Relaxed structures from a DFT study of Mo at the Σ7 (0001) twist grain boundary in hcp Ru

They can include metastable forms and reference structures, such as a clean host or a free molecule. Learned potentials proposed many of the starting structures, and made any amorphous part.

A periodic cell (MoRu251), relaxed in r2SCAN with the first 42 atoms held:
252
Lattice="12.3917 0 0 -6.1959 10.7316 0 0 0 25.8435" pbc="T T T"
Ru 8.261 0 1.094
Ru 2.065 3.577 1.094
Ru -4.131 7.154 1.094
Ru 5.596 0.525 1.155
Ru 2.943 1.006 1.155
Ru 0.365 1.547 1.186
Ru 10.049 2.046 1.155
Ru 7.354 2.487 1.186
Ru 4.674 3.119 1.186
Ru -0.6 4.102 1.155
Ru 9.139 4.584 1.155
Ru 6.561 5.124 1.186
Ru 3.853 5.623 1.155
Ru 1.158 6.065 1.186
Ru -1.523 6.697 1.186
Ru 5.596 7.679 1.155
Ru 2.943 8.161 1.155
Ru 0.365 8.702 1.186
Ru -2.343 9.2 1.155
Ru -5.039 9.642 1.186
Ru 4.674 10.274 1.186
Ru 4.131 0 24.749
Ru 6.796 0.525 24.688
Ru 9.449 1.006 24.688
Ru -0.365 1.547 24.658
Ru 2.343 2.046 24.688
Ru 5.038 2.487 24.658
Ru 7.718 3.119 24.658
Ru -2.065 3.577 24.749
Ru 0.6 4.102 24.688
Ru 3.253 4.584 24.688
Ru 5.831 5.124 24.658
Ru 8.539 5.623 24.688
Ru -1.158 6.065 24.658
Ru 1.522 6.697 24.658
Ru 4.131 7.154 24.749
Ru 6.796 7.679 24.688
Ru -2.943 8.161 24.688
Ru -0.365 8.702 24.658
Ru 2.343 9.2 24.688
Ru 5.038 9.642 24.658
Ru -4.674 10.274 24.658
Ru 4.127 0 3.299
Ru 1.483 0.495 3.254
Ru 11.217 1.04 3.254
Ru 8.56 1.527 3.256
Ru 5.878 2.044 3.255
Ru 3.233 2.552 3.256
Ru 0.589 3.076 3.255
Ru 10.322 3.577 3.299
Ru 7.679 4.072 3.255
Ru 5.022 4.617 3.255
Ru 2.366 5.104 3.257
Ru -0.319 5.622 3.259
Ru -2.964 6.128 3.256
Ru 6.783 6.653 3.255
Ru 4.127 7.154 3.298
Ru 1.483 7.65 3.255
Ru -1.174 8.194 3.254
Ru -3.831 8.681 3.256
Ru 5.878 9.198 3.254
Ru 3.233 9.706 3.255
Ru 0.588 10.23 3.256
Ru 8.256 -0.001 5.363
Ru 5.6 0.509 5.381
Ru 2.948 1.023 5.379
Ru 0.297 1.532 5.389
Ru 10.023 2.044 5.378
Ru 7.366 2.549 5.391
Ru 4.711 3.071 5.393
Ru 2.059 3.577 5.366
Ru -0.595 4.086 5.381
Ru 9.144 4.6 5.382
Ru 6.492 5.11 5.392
Ru 3.831 5.622 5.379
Ru 1.171 6.127 5.391
Ru -1.484 6.648 5.393
Ru 8.255 7.154 5.362
Ru 5.6 7.663 5.379
Ru 2.949 8.177 5.379
Ru 0.296 8.686 5.394
Ru -2.367 9.202 5.379
Ru -5.024 9.703 5.389
Ru 4.711 10.226 5.389
Ru 1.47 0.504 7.527
Ru 11.204 1.028 7.526
Ru 8.545 1.53 7.54
Ru 5.883 2.044 7.532
Ru 3.231 2.556 7.545
Ru 0.588 3.067 7.532
Ru 10.31 3.579 7.549
Ru 7.665 4.083 7.533
Ru 5.009 4.605 7.531
Ru 2.354 5.103 7.535
Ru -0.311 5.622 7.541
Ru -2.967 6.126 7.533
Ru 6.775 6.645 7.539
Ru 1.466 7.664 7.524
Ru -1.185 8.185 7.524
Ru -3.844 8.686 7.538
Ru 5.884 9.198 7.526
Ru 3.234 9.71 7.54
Ru 0.581 10.221 7.544
Ru 4.121 0.001 7.558
Ru 4.12 7.153 7.557
Ru 2.051 3.583 9.632
Ru 8.249 7.155 9.617
Ru 2.055 10.73 9.622
Ru 5.593 0.502 9.667
Ru 2.946 1.025 9.665
Ru 0.302 1.531 9.662
Ru 10.008 2.049 9.658
Ru 7.354 2.537 9.666
Ru 4.699 3.082 9.669
Ru -0.596 4.073 9.664
Ru 9.147 4.603 9.671
Ru 6.497 5.112 9.669
Ru 3.813 5.625 9.664
Ru 1.163 6.118 9.664
Ru -1.494 6.66 9.671
Ru 5.59 7.658 9.661
Ru 2.949 8.18 9.663
Ru 0.303 8.683 9.673
Ru -2.381 9.205 9.661
Ru -5.036 9.689 9.661
Ru 4.699 10.238 9.663
Ru 1.505 0.451 11.732
Ru 11.215 1.087 11.73
Ru 5.816 2.03 11.739
Ru 7.697 4.036 11.739
Ru 5.021 4.664 11.736
Ru 1.505 7.623 11.74
Ru -1.171 8.261 11.738
Ru 5.815 9.186 11.733
Ru 4.115 0.015 11.827
Ru 8.517 1.526 11.769
Ru 3.241 2.565 11.768
Ru 0.608 3.035 11.765
Ru 10.297 3.567 11.824
Ru 2.32 5.105 11.787
Mo -0.429 5.601 11.786
Ru -2.979 6.141 11.773
Ru 6.766 6.641 11.76
Ru 4.129 7.155 11.826
Ru -3.87 8.689 11.767
Ru 3.245 9.727 11.766
Ru 0.595 10.206 11.766
Ru 8.272 0.001 14.019
Ru 2.081 3.575 14.02
Ru -4.119 7.158 14.018
Ru 10.886 0.463 14.108
Ru 1.171 1.091 14.106
Ru 3.869 1.531 14.078
Ru 6.578 2.031 14.107
Ru 9.15 2.57 14.08
Ru -0.591 3.061 14.072
Ru 4.69 4.037 14.112
Ru 7.37 4.665 14.113
Ru -2.333 5.102 14.086
Ru 0.419 5.613 14.107
Ru 2.967 6.151 14.086
Ru 5.612 6.629 14.082
Ru -1.503 7.61 14.105
Ru 1.172 8.248 14.113
Ru 3.869 8.686 14.073
Ru 6.574 9.184 14.105
Ru -3.24 9.722 14.076
Ru -0.591 10.205 14.079
Ru 4.142 0.001 16.221
Ru 6.798 0.502 16.178
Ru 9.445 1.026 16.179
Ru -0.301 1.537 16.174
Ru 2.382 2.05 16.18
Ru 5.038 2.539 16.179
Ru 7.693 3.083 16.18
Ru -2.052 3.578 16.221
Ru 0.602 4.075 16.186
Ru 3.248 4.603 16.182
Ru 5.894 5.112 16.18
Ru 8.577 5.63 16.184
Ru -1.157 6.117 16.18
Ru 1.502 6.666 16.189
Ru 4.146 7.158 16.224
Ru 6.799 7.658 16.179
Ru -2.946 8.18 16.177
Ru -0.303 8.688 16.176
Ru 2.384 9.208 16.181
Ru 5.038 9.694 16.177
Ru -4.698 10.237 16.174
Ru 8.27 0.001 18.287
Ru 10.923 0.506 18.314
Ru 1.186 1.027 18.315
Ru 3.843 1.531 18.304
Ru 6.506 2.043 18.315
Ru 9.158 2.554 18.303
Ru -0.583 3.068 18.307
Ru 2.075 3.576 18.289
Ru 4.726 4.082 18.315
Ru 7.382 4.605 18.315
Ru -2.353 5.108 18.305
Ru 0.311 5.622 18.314
Ru 2.965 6.132 18.306
Ru 5.615 6.646 18.306
Ru -4.121 7.156 18.288
Ru -1.47 7.659 18.316
Ru 1.187 8.184 18.317
Ru 3.844 8.687 18.305
Ru 6.506 9.199 18.314
Ru -3.234 9.708 18.302
Ru -0.583 10.223 18.304
Ru 4.136 0 20.48
Ru 6.793 0.509 20.463
Ru 9.445 1.023 20.464
Ru -0.296 1.534 20.452
Ru 2.368 2.046 20.463
Ru 5.025 2.55 20.453
Ru 7.681 3.072 20.453
Ru -2.059 3.577 20.479
Ru 0.598 4.087 20.464
Ru 3.249 4.6 20.464
Ru 5.9 5.111 20.453
Ru 8.564 5.624 20.464
Ru -1.171 6.127 20.453
Ru 1.485 6.649 20.453
Ru 4.136 7.155 20.481
Ru 6.793 7.664 20.464
Ru -2.947 8.178 20.464
Ru -0.296 8.688 20.451
Ru 2.368 9.201 20.464
Ru 5.025 9.705 20.453
Ru -4.711 10.226 20.453
Ru 8.263 0 22.546
Ru 2.068 3.576 22.547
Ru -4.128 7.154 22.546
Ru 10.908 0.494 22.589
Ru 1.173 1.039 22.59
Ru 3.829 1.526 22.588
Ru 6.512 2.043 22.589
Ru 9.158 2.551 22.588
Ru -0.589 3.075 22.588
Ru 4.712 4.071 22.59
Ru 7.369 4.616 22.59
Ru -2.366 5.103 22.588
Ru 0.317 5.62 22.588
Ru 2.962 6.128 22.589
Ru 5.607 6.653 22.588
Ru -1.483 7.649 22.59
Ru 1.173 8.193 22.59
Ru 3.829 8.681 22.588
Ru 6.513 9.197 22.59
Ru -3.234 9.705 22.588
Ru -0.589 10.23 22.588

A periodic cell (MoRu251), relaxed in r2SCAN with the first 42 atoms held:
252
Lattice="12.3917 0 0 -6.1959 10.7316 0 0 0 25.8435" pbc="T T T"
Ru 8.261 0 1.094
Ru 2.065 3.577 1.094
Ru -4.131 7.154 1.094
Ru 5.596 0.525 1.155
Ru 2.943 1.006 1.155
Ru 0.365 1.547 1.186
Ru 10.049 2.046 1.155
Ru 7.354 2.487 1.186
Ru 4.674 3.119 1.186
Ru -0.6 4.102 1.155
Ru 9.139 4.584 1.155
Ru 6.561 5.124 1.186
Ru 3.853 5.623 1.155
Ru 1.158 6.065 1.186
Ru -1.523 6.697 1.186
Ru 5.596 7.679 1.155
Ru 2.943 8.161 1.155
Ru 0.365 8.702 1.186
Ru -2.343 9.2 1.155
Ru -5.039 9.642 1.186
Ru 4.674 10.274 1.186
Ru 4.131 0 24.749
Ru 6.796 0.525 24.688
Ru 9.449 1.006 24.688
Ru -0.365 1.547 24.658
Ru 2.343 2.046 24.688
Ru 5.038 2.487 24.658
Ru 7.718 3.119 24.658
Ru -2.065 3.577 24.749
Ru 0.6 4.102 24.688
Ru 3.253 4.584 24.688
Ru 5.831 5.124 24.658
Ru 8.539 5.623 24.688
Ru -1.158 6.065 24.658
Ru 1.522 6.697 24.658
Ru 4.131 7.154 24.749
Ru 6.796 7.679 24.688
Ru -2.943 8.161 24.688
Ru -0.365 8.702 24.658
Ru 2.343 9.2 24.688
Ru 5.038 9.642 24.658
Ru -4.674 10.274 24.658
Ru 4.128 0.004 3.299
Ru 1.485 0.497 3.255
Ru 11.219 1.043 3.255
Ru 8.563 1.531 3.256
Ru 5.88 2.047 3.254
Ru 3.234 2.554 3.256
Ru 0.589 3.079 3.26
Ru -2.067 3.58 3.298
Ru 7.68 4.075 3.254
Ru 5.023 4.62 3.254
Ru 2.366 5.108 3.256
Ru -0.316 5.625 3.255
Ru -2.962 6.132 3.255
Ru 6.785 6.656 3.255
Ru 4.129 7.158 3.298
Ru 1.484 7.652 3.254
Ru -1.173 8.198 3.254
Ru -3.83 8.685 3.256
Ru 5.879 9.201 3.254
Ru 3.234 9.709 3.256
Ru 0.59 10.234 3.255
Ru 8.259 0.006 5.363
Ru 5.603 0.515 5.38
Ru 2.95 1.03 5.381
Ru 0.301 1.539 5.391
Ru 10.029 2.053 5.38
Ru 7.371 2.555 5.391
Ru 4.716 3.078 5.389
Ru 2.062 3.584 5.366
Ru -0.592 4.093 5.381
Ru 9.146 4.607 5.378
Ru 6.495 5.117 5.39
Ru 3.832 5.63 5.379
Ru 1.175 6.132 5.393
Ru -1.481 6.657 5.389
Ru -4.133 7.161 5.362
Ru 5.602 7.67 5.378
Ru 2.951 8.183 5.379
Ru 0.3 8.695 5.392
Ru -2.364 9.207 5.379
Ru -5.021 9.709 5.391
Ru 4.714 10.231 5.39
Ru 1.48 0.515 7.524
Ru 11.204 1.039 7.522
Ru 8.556 1.542 7.543
Ru 5.89 2.053 7.528
Ru 3.239 2.559 7.536
Ru 10.317 3.581 7.547
Ru 7.668 4.094 7.527
Ru 5.013 4.615 7.529
Ru 2.355 5.121 7.537
Ru -0.304 5.635 7.525
Ru -2.958 6.142 7.537
Ru 6.782 6.657 7.538
Ru 1.475 7.669 7.531
Ru -1.182 8.196 7.527
Ru -3.838 8.694 7.539
Ru 5.889 9.21 7.528
Ru 3.238 9.719 7.54
Ru 0.587 10.233 7.542
Ru 4.124 0.012 7.559
Ru 0.586 3.079 7.553
Ru 4.127 7.165 7.556
Ru 8.259 0.013 9.623
Ru 2.061 3.59 9.632
Ru -4.134 7.164 9.619
Ru 5.601 0.514 9.665
Ru 2.953 1.042 9.673
Ru 0.309 1.54 9.665
Ru 10.025 2.063 9.673
Ru 7.365 2.552 9.66
Ru 4.708 3.093 9.664
Ru -0.601 4.101 9.665
Ru 9.152 4.615 9.659
Ru 6.503 5.125 9.662
Ru 3.824 5.639 9.663
Ru 1.165 6.127 9.67
Ru -1.492 6.678 9.657
Ru 5.601 7.672 9.664
Ru 2.958 8.191 9.663
Ru 0.311 8.701 9.667
Ru -2.374 9.219 9.664
Ru -5.029 9.704 9.666
Ru 4.705 10.251 9.665
Ru 1.531 0.465 11.742
Ru 11.226 1.103 11.747
Ru 5.846 2.043 11.73
Ru 7.704 4.057 11.727
Ru 5.036 4.681 11.735
Ru -0.377 5.645 11.735
Ru 1.52 7.634 11.734
Ru -1.163 8.267 11.734
Ru 5.822 9.202 11.737
Ru 4.133 0.01 11.829
Ru 8.524 1.548 11.768
Ru 3.266 2.582 11.782
Mo 0.606 3.084 11.799
Ru 10.306 3.594 11.832
Ru 2.338 5.132 11.77
Ru -2.944 6.165 11.764
Ru 6.788 6.645 11.762
Ru 4.138 7.173 11.826
Ru -3.858 8.69 11.765
Ru 3.247 9.735 11.766
Ru 0.596 10.221 11.765
Ru 2.096 3.564 14.037
Ru -4.126 7.144 14.016
Ru 2.07 10.722 14.017
Ru 10.874 0.442 14.118
Ru 1.16 1.076 14.111
Ru 3.855 1.521 14.086
Ru 6.557 2.015 14.111
Ru 9.143 2.557 14.08
Ru -0.618 3.024 14.079
Ru 4.678 4.02 14.106
Ru 7.362 4.649 14.11
Ru -2.341 5.096 14.075
Ru 0.377 5.581 14.101
Ru 2.952 6.134 14.085
Ru 5.599 6.615 14.077
Ru -1.516 7.595 14.104
Ru 1.162 8.224 14.11
Ru 3.858 8.678 14.077
Ru 6.565 9.173 14.108
Ru -3.248 9.714 14.076
Ru -0.597 10.19 14.077
Ru 6.79 0.488 16.18
Ru 9.436 1.014 16.181
Ru -0.308 1.517 16.189
Ru 2.372 2.034 16.186
Ru 5.029 2.527 16.181
Ru 7.685 3.07 16.177
Ru 10.33 3.567 16.229
Ru 0.594 4.065 16.18
Ru 3.244 4.594 16.187
Ru 5.888 5.1 16.178
Ru 8.57 5.617 16.178
Ru -1.163 6.101 16.175
Ru 1.49 6.646 16.177
Ru 4.137 7.145 16.221
Ru 6.792 7.643 16.178
Ru -2.953 8.168 16.175
Ru -0.31 8.674 16.177
Ru 2.372 9.194 16.178
Ru 5.03 9.679 16.181
Ru -4.705 10.222 16.183
Ru -2.06 10.718 16.222
Ru 10.915 0.494 18.32
Ru 1.181 1.016 18.319
Ru 3.837 1.52 18.306
Ru 6.501 2.033 18.315
Ru 9.15 2.544 18.305
Ru -0.588 3.057 18.306
Ru 2.068 3.567 18.289
Ru 4.722 4.073 18.316
Ru 7.376 4.595 18.314
Ru -2.358 5.099 18.304
Ru 0.305 5.61 18.316
Ru 2.957 6.122 18.304
Ru 5.609 6.635 18.304
Ru 8.265 7.145 18.286
Ru -1.476 7.648 18.313
Ru 1.181 8.171 18.314
Ru 3.836 8.675 18.304
Ru 6.501 9.186 18.317
Ru -3.239 9.697 18.304
Ru -0.588 10.212 18.305
Ru 2.068 10.721 18.287
Ru 6.789 0.503 20.464
Ru 9.441 1.016 20.464
Ru -0.3 1.526 20.453
Ru 2.365 2.039 20.463
Ru 5.021 2.543 20.454
Ru 7.677 3.065 20.452
Ru 10.329 3.571 20.482
Ru 0.594 4.08 20.463
Ru 3.246 4.594 20.464
Ru 5.897 5.104 20.453
Ru 8.561 5.617 20.463
Ru -1.175 6.12 20.452
Ru 1.482 6.642 20.452
Ru 4.133 7.148 20.481
Ru 6.79 7.657 20.463
Ru -2.95 8.17 20.464
Ru -0.299 8.681 20.452
Ru 2.364 9.194 20.464
Ru 5.021 9.697 20.454
Ru -4.714 10.219 20.454
Ru -2.063 10.724 20.481
Ru 2.066 3.573 22.546
Ru 8.262 7.15 22.546
Ru 2.066 10.728 22.546
Ru 10.907 0.491 22.59
Ru 1.171 1.035 22.59
Ru 3.828 1.523 22.588
Ru 6.511 2.04 22.589
Ru 9.156 2.548 22.589
Ru -0.591 3.072 22.587
Ru 4.711 4.068 22.59
Ru 7.367 4.613 22.59
Ru -2.368 5.1 22.588
Ru 0.315 5.617 22.59
Ru 2.96 6.124 22.589
Ru 5.605 6.649 22.588
Ru -1.485 7.645 22.59
Ru 1.171 8.19 22.589
Ru 3.828 8.677 22.588
Ru 6.511 9.194 22.59
Ru -3.236 9.702 22.589
Ru -0.591 10.227 22.588

A periodic cell (MoRu251), relaxed in r2SCAN with the first 42 atoms held:
252
Lattice="12.3917 0 0 -6.1959 10.7316 0 0 0 25.8435" pbc="T T T"
Ru 8.261 0 1.094
Ru 2.065 3.577 1.094
Ru -4.131 7.154 1.094
Ru 5.596 0.525 1.155
Ru 2.943 1.006 1.155
Ru 0.365 1.547 1.186
Ru 10.049 2.046 1.155
Ru 7.354 2.487 1.186
Ru 4.674 3.119 1.186
Ru -0.6 4.102 1.155
Ru 9.139 4.584 1.155
Ru 6.561 5.124 1.186
Ru 3.853 5.623 1.155
Ru 1.158 6.065 1.186
Ru -1.523 6.697 1.186
Ru 5.596 7.679 1.155
Ru 2.943 8.161 1.155
Ru 0.365 8.702 1.186
Ru -2.343 9.2 1.155
Ru -5.039 9.642 1.186
Ru 4.674 10.274 1.186
Ru 4.131 0 24.749
Ru 6.796 0.525 24.688
Ru 9.449 1.006 24.688
Ru -0.365 1.547 24.658
Ru 2.343 2.046 24.688
Ru 5.038 2.487 24.658
Ru 7.718 3.119 24.658
Ru -2.065 3.577 24.749
Ru 0.6 4.102 24.688
Ru 3.253 4.584 24.688
Ru 5.831 5.124 24.658
Ru 8.539 5.623 24.688
Ru -1.158 6.065 24.658
Ru 1.522 6.697 24.658
Ru 4.131 7.154 24.749
Ru 6.796 7.679 24.688
Ru -2.943 8.161 24.688
Ru -0.365 8.702 24.658
Ru 2.343 9.2 24.688
Ru 5.038 9.642 24.658
Ru -4.674 10.274 24.658
Ru 4.129 0 3.298
Ru 1.485 0.494 3.254
Ru 11.22 1.038 3.253
Ru 8.563 1.527 3.257
Ru 5.879 2.043 3.252
Ru 3.235 2.551 3.255
Ru 0.591 3.075 3.254
Ru 10.324 3.578 3.3
Ru 7.682 4.071 3.257
Ru 5.023 4.617 3.253
Ru 2.367 5.104 3.256
Ru -0.317 5.621 3.254
Ru -2.962 6.127 3.258
Ru 6.787 6.652 3.256
Ru 4.129 7.154 3.299
Ru 1.485 7.649 3.254
Ru -1.171 8.195 3.253
Ru -3.829 8.682 3.255
Ru 5.88 9.198 3.254
Ru 3.235 9.705 3.256
Ru 0.59 10.23 3.256
Ru 5.603 0.507 5.379
Ru 2.952 1.022 5.38
Ru 0.301 1.532 5.39
Ru 10.026 2.042 5.374
Ru 7.374 2.543 5.385
Ru 4.716 3.071 5.389
Ru 2.066 3.576 5.363
Ru -0.588 4.089 5.374
Ru 9.149 4.599 5.394
Ru 6.496 5.113 5.386
Ru 3.832 5.622 5.38
Ru 1.176 6.125 5.391
Ru -1.475 6.648 5.385
Ru 8.255 7.154 5.359
Ru 5.605 7.662 5.381
Ru 2.953 8.176 5.381
Ru 0.302 8.688 5.392
Ru -2.362 9.199 5.378
Ru -5.02 9.704 5.391
Ru 4.717 10.223 5.391
Ru 2.065 10.73 5.364
Ru 1.475 0.507 7.529
Ru 11.212 1.025 7.528
Ru 8.558 1.532 7.542
Ru 5.89 2.042 7.528
Ru 3.244 2.553 7.54
Ru 0.589 3.066 7.541
Ru -2.061 3.57 7.547
Ru 7.664 4.079 7.528
Ru 5.014 4.604 7.529
Ru 2.357 5.106 7.541
Ru -0.308 5.618 7.531
Ru -2.957 6.138 7.538
Ru 6.786 6.643 7.543
Ru 1.476 7.659 7.53
Ru -1.179 8.182 7.529
Ru -3.836 8.686 7.542
Ru 5.893 9.196 7.53
Ru 3.24 9.707 7.541
Ru 0.589 10.223 7.541
Ru 4.128 7.154 7.558
Ru -2.07 10.727 7.556
Ru 2.068 3.573 9.623
Ru 8.249 7.159 9.628
Ru 2.062 10.729 9.622
Ru 5.597 0.496 9.665
Ru 2.957 1.024 9.666
Ru 0.312 1.53 9.665
Ru 10.019 2.039 9.667
Ru 7.362 2.522 9.667
Ru 4.705 3.082 9.667
Ru -0.584 4.082 9.669
Mo 9.15 4.607 9.682
Ru 6.497 5.113 9.667
Ru 3.82 5.627 9.664
Ru 1.169 6.112 9.667
Ru -1.477 6.662 9.669
Ru 5.603 7.655 9.667
Ru 2.957 8.178 9.666
Ru 0.316 8.691 9.668
Ru -2.37 9.204 9.666
Ru -5.028 9.697 9.668
Ru 4.709 10.229 9.668
Ru 1.516 0.462 11.738
Ru 11.234 1.081 11.735
Ru 5.821 2.026 11.737
Ru 7.705 4.021 11.745
Ru 5.027 4.665 11.736
Ru -0.372 5.607 11.742
Ru 1.52 7.612 11.737
Ru -1.158 8.248 11.736
Ru 5.829 9.181 11.739
Ru 8.538 1.533 11.77
Ru 3.254 2.57 11.769
Ru 0.597 3.046 11.768
Ru -2.055 3.564 11.841
Ru 2.337 5.107 11.769
Ru -2.94 6.165 11.783
Ru 6.798 6.619 11.77
Ru 4.126 7.154 11.828
Ru -3.858 8.687 11.771
Ru 3.251 9.72 11.767
Ru 0.597 10.209 11.769
Ru -2.071 10.727 11.831
Ru 8.264 0.002 14.018
Ru 2.069 3.58 14.019
Ru -4.133 7.164 14.03
Ru 10.872 0.462 14.11
Ru 1.161 1.089 14.112
Ru 3.857 1.533 14.079
Ru 6.565 2.035 14.109
Ru 9.138 2.574 14.084
Ru -0.595 3.055 14.085
Ru 4.68 4.037 14.11
Ru 7.361 4.679 14.121
Ru -2.337 5.108 14.077
Ru 0.37 5.609 14.111
Ru 2.946 6.149 14.079
Ru 5.598 6.63 14.08
Ru -1.519 7.612 14.11
Ru 1.159 8.246 14.109
Ru 3.856 8.688 14.079
Ru 6.565 9.188 14.109
Ru -3.249 9.727 14.082
Ru -0.598 10.208 14.081
Ru 4.134 0.003 16.222
Ru 6.79 0.504 16.179
Ru 9.435 1.028 16.181
Ru -0.311 1.536 16.18
Ru 2.372 2.052 16.18
Ru 5.028 2.541 16.178
Ru 7.683 3.086 16.181
Ru -2.063 3.578 16.226
Ru 0.594 4.08 16.179
Ru 3.24 4.605 16.18
Ru 5.883 5.114 16.181
Ru 8.569 5.631 16.182
Ru -1.169 6.116 16.178
Ru 1.489 6.662 16.178
Ru 4.133 7.157 16.221
Ru 6.789 7.658 16.18
Ru -2.956 8.183 16.182
Ru -0.311 8.69 16.179
Ru 2.371 9.207 16.179
Ru 5.027 9.695 16.178
Ru -4.707 10.239 16.18
Ru 8.262 0.001 18.288
Ru 10.914 0.506 18.316
Ru 1.179 1.029 18.316
Ru 3.835 1.532 18.305
Ru 6.498 2.045 18.316
Ru 9.15 2.555 18.305
Ru -0.59 3.069 18.306
Ru 2.067 3.578 18.288
Ru 4.718 4.083 18.316
Ru 7.374 4.606 18.317
Ru -2.36 5.11 18.306
Ru 0.303 5.622 18.316
Ru 2.954 6.133 18.303
Ru 5.605 6.647 18.306
Ru -4.129 7.156 18.289
Ru -1.477 7.661 18.316
Ru 1.178 8.183 18.315
Ru 3.835 8.687 18.304
Ru 6.498 9.199 18.315
Ru -3.241 9.71 18.304
Ru -0.59 10.224 18.305
Ru 4.132 0.001 20.481
Ru 6.788 0.51 20.464
Ru 9.44 1.024 20.465
Ru -0.3 1.534 20.453
Ru 2.363 2.047 20.464
Ru 5.02 2.55 20.453
Ru 7.676 3.072 20.453
Ru -2.064 3.578 20.482
Ru 0.592 4.087 20.463
Ru 3.244 4.601 20.464
Ru 5.895 5.112 20.453
Ru 8.559 5.624 20.464
Ru -1.176 6.128 20.453
Ru 1.48 6.65 20.453
Ru 4.131 7.155 20.481
Ru 6.788 7.665 20.464
Ru -2.952 8.178 20.465
Ru -0.3 8.689 20.453
Ru 2.363 9.201 20.464
Ru 5.02 9.705 20.453
Ru -4.716 10.227 20.454
Ru 8.261 0 22.547
Ru 2.065 3.577 22.547
Ru -4.131 7.154 22.546
Ru 10.906 0.494 22.59
Ru 1.171 1.039 22.59
Ru 3.827 1.527 22.588
Ru 6.51 2.043 22.59
Ru 9.155 2.551 22.589
Ru -0.592 3.076 22.589
Ru 4.71 4.071 22.59
Ru 7.367 4.616 22.59
Ru -2.369 5.104 22.588
Ru 0.314 5.62 22.59
Ru 2.959 6.128 22.588
Ru 5.604 6.653 22.588
Ru -1.486 7.649 22.59
Ru 1.171 8.193 22.59
Ru 3.827 8.681 22.588
Ru 6.51 9.198 22.59
Ru -3.236 9.706 22.589
Ru -0.592 10.23 22.588
